Crystal record: In8SiGe3O4 (C2)

This crystal was modelled from Al2GeO (I-42d; itself a constructed crystal) by replacing Al by In, then replacing 25% of the Ge by Si in an ordered pattern.

How was it computed?
r2SCAN: meta-GGA DFT (VASP), gave the structure
PBEsol: plane-wave DFT (VASP), relaxed for itself
SevenNet-l3i5: machine-learned potential, relaxed for itself

Computing times, on virtual CPUs of a shared AMD EPYC server
Method | k-points | One run
r2SCAN (VASP) | 5×5×4 | 6.1 min on 16 CPUs
PBEsol (VASP) | 5×5×4 | 2.9 min on 12 CPUs
OFR2 (VASP) | 5×5×4 | 7.5 min on 8 CPUs
SevenNet-l3i5 | n/a | 1 s on 1 CPU
One run is the wall time to compute the 16-atom cell from scratch, at fixed geometry with those k-points, plus any analysis of its bands, orbitals and charges, which differs between methods.

The density of states is a broadened average over interpolated bands, and can be 20% or more from the value at the Fermi level itself. The k-mesh alone can make changes of about 3% in the density of states, so its trend here is hardly resolved. A review of the runs doubts the density of states, as the average over energy may be far from the value at the Fermi level itself, and can even change the other way.

What does the calculation predict?
Formation energy (eV/atom): r2SCAN gives −0.552, PBEsol gives −0.453, SevenNet-l3i5 gives −0.444
Volume per atom (Å³): r2SCAN gives 21.65, PBEsol gives 21.45, SevenNet-l3i5 gives 23.38
Density of states within 0.4 eV of E_F (states/eV per atom): r2SCAN gives 0.12, PBEsol gives 0.15

It has no band gap in r2SCAN, and the states at the Fermi level are mainly Ge p and In p.

What is known of its stability?
At 0 K, SevenNet-l3i5 finds almost no stiffness against one strain.

Where are the atoms?
The crystal is monoclinic (C2). Its primitive cell in POSCAR format:
In8SiGe3O4
1.0
-2.7394 2.7383 5.7732
2.7394 -2.7383 5.7732
5.477 5.4747 0
O In Si Ge
4 8 1 3
Direct
0.0006 0.5006 0.25
0.4994 0.9994 0.75
0.4996 0.5005 0.0009
0.0005 0.9996 0.4991
0.3488 0.3985 0.223
0.8481 0.9027 0.7226
0.403 0.8492 0.9756
0.9022 0.3473 0.4723
0.8985 0.8488 0.277
0.4027 0.3481 0.7774
0.3492 0.903 0.5244
0.8473 0.4022 0.0277
0.5001 0.0001 0.25
0.9999 0.4999 0.75
0.0004 0.9997 0.0006
0.4997 0.5004 0.4994